Relaxed structures: Cd(0001) on HfO2(100) (polar orthorhombic hafnia structure)

The metal film is strained to fit the substrate, and the learned potential PET-MAD placed it. DFT then relaxed the substrate's upper half and the film's two nearest planes, with the rest of the film rigid.

The strained film alone (40 Cd atoms), relaxed in r2SCAN+rVV10:
40
Lattice="0 5.0449 0 -15.0538 0 0 0 0 32.3954" pbc="T T F"
Cd -13.09 1.402 18.122
Cd -7.063 1.397 18.137
Cd -14.591 3.924 18.134
Cd -5.564 3.922 18.142
Cd -10.077 1.401 18.172
Cd -4.054 1.401 18.16
Cd -1.047 1.402 18.163
Cd -11.585 3.925 18.194
Cd -8.571 3.922 18.174
Cd -2.549 3.925 18.185
Cd -14.587 2.251 20.951
Cd -11.586 2.251 20.962
Cd -8.569 2.253 20.954
Cd -5.562 2.255 20.958
Cd -2.548 2.251 20.953
Cd -13.091 4.778 20.962
Cd -10.075 4.778 20.955
Cd -7.061 4.778 20.959
Cd -4.057 4.775 20.959
Cd -1.041 4.772 20.953
Cd -13.087 1.406 23.681
Cd -10.076 1.406 23.681
Cd -7.066 1.406 23.681
Cd -4.055 1.406 23.681
Cd -1.044 1.406 23.681
Cd -14.592 3.928 23.681
Cd -11.582 3.928 23.681
Cd -8.571 3.928 23.681
Cd -5.56 3.928 23.681
Cd -2.549 3.928 23.681
Cd -14.592 2.246 26.467
Cd -11.582 2.246 26.467
Cd -8.571 2.246 26.467
Cd -5.56 2.246 26.467
Cd -2.549 2.246 26.467
Cd -13.087 4.769 26.467
Cd -10.076 4.769 26.467
Cd -7.065 4.769 26.467
Cd -4.055 4.769 26.467
Cd -1.044 4.769 26.467

The substrate's slab alone (24 Hf and 48 O atoms), relaxed in r2SCAN+rVV10:
72
Lattice="0 5.0449 0 -15.0538 0 0 0 0 32.3954" pbc="T T F"
O -15.025 1.264 5.5
O -10.007 1.264 5.5
O -4.989 1.264 5.5
O -12.582 3.974 5.725
O -7.564 3.974 5.725
O -2.546 3.974 5.725
Hf -13.848 2.541 6.446
Hf -8.83 2.541 6.446
Hf -3.812 2.541 6.446
Hf -11.243 0.1 6.627
Hf -6.225 0.1 6.627
Hf -1.207 0.1 6.627
O -12.309 1.667 7.285
O -7.291 1.667 7.285
O -2.273 1.667 7.285
O -14.933 3.818 7.59
O -9.915 3.818 7.59
O -4.897 3.818 7.59
O -14.923 1.307 8.073
O -9.905 1.307 8.073
O -4.887 1.307 8.073
O -12.265 4.288 8.456
O -7.247 4.288 8.456
O -2.229 4.288 8.456
Hf -11.24 2.564 9.026
Hf -6.222 2.564 9.026
Hf -1.204 2.564 9.026
Hf -13.9 0.035 9.335
Hf -8.882 0.035 9.335
Hf -3.864 0.035 9.335
O -12.907 1.829 9.875
O -7.889 1.829 9.875
O -2.871 1.829 9.875
O -10.24 3.781 10.414
O -5.222 3.781 10.414
O -0.204 3.781 10.414
O -10.24 1.259 10.576
O -5.222 1.259 10.576
O -0.204 1.259 10.576
O -12.891 4.322 11.085
O -7.873 4.322 11.085
O -2.855 4.322 11.085
Hf -13.898 2.553 11.652
Hf -8.88 2.553 11.652
Hf -3.862 2.553 11.652
Hf -11.242 0.032 11.956
Hf -6.224 0.032 11.956
Hf -1.206 0.032 11.956
O -12.271 1.749 12.531
O -7.253 1.749 12.531
O -2.235 1.749 12.531
O -14.921 3.827 12.91
O -9.903 3.827 12.91
O -4.885 3.827 12.91
O -14.935 1.291 13.398
O -9.917 1.291 13.398
O -4.899 1.291 13.398
O -12.313 4.177 13.69
O -7.295 4.177 13.69
O -2.277 4.177 13.69
Hf -11.244 2.615 14.357
Hf -6.226 2.615 14.357
Hf -1.208 2.615 14.357
Hf -13.848 0.012 14.536
Hf -8.83 0.012 14.536
Hf -3.812 0.012 14.536
O -12.579 1.442 15.259
O -7.561 1.442 15.259
O -2.543 1.442 15.259
O -15.026 3.782 15.482
O -10.009 3.782 15.482
O -4.991 3.782 15.482

The strained film alone (40 Cd atoms), relaxed in r2SCAN+rVV10:
40
Lattice="0 5.0449 0 -15.0538 0 0 0 0 32.3954" pbc="T T F"
Cd -13.095 1.513 17.744
Cd -10.084 1.513 17.744
Cd -7.074 1.513 17.744
Cd -4.063 1.513 17.744
Cd -1.052 1.513 17.744
Cd -14.601 4.035 17.744
Cd -11.59 4.035 17.744
Cd -8.579 4.035 17.744
Cd -5.568 4.035 17.744
Cd -2.558 4.035 17.744
Cd -14.601 2.39 20.564
Cd -11.59 2.39 20.564
Cd -8.579 2.39 20.564
Cd -5.569 2.39 20.564
Cd -2.558 2.39 20.564
Cd -13.095 4.913 20.564
Cd -10.085 4.913 20.564
Cd -7.074 4.913 20.564
Cd -4.063 4.913 20.564
Cd -1.052 4.913 20.564
Cd -13.094 1.532 23.303
Cd -10.083 1.532 23.303
Cd -7.072 1.532 23.303
Cd -4.061 1.532 23.303
Cd -1.051 1.532 23.303
Cd -14.599 4.054 23.303
Cd -11.588 4.054 23.303
Cd -8.578 4.054 23.303
Cd -5.567 4.054 23.303
Cd -2.556 4.054 23.303
Cd -14.599 2.373 26.089
Cd -11.588 2.373 26.089
Cd -8.577 2.373 26.089
Cd -5.567 2.373 26.089
Cd -2.556 2.373 26.089
Cd -13.094 4.895 26.089
Cd -10.083 4.895 26.089
Cd -7.072 4.895 26.089
Cd -4.061 4.895 26.089
Cd -1.051 4.895 26.089
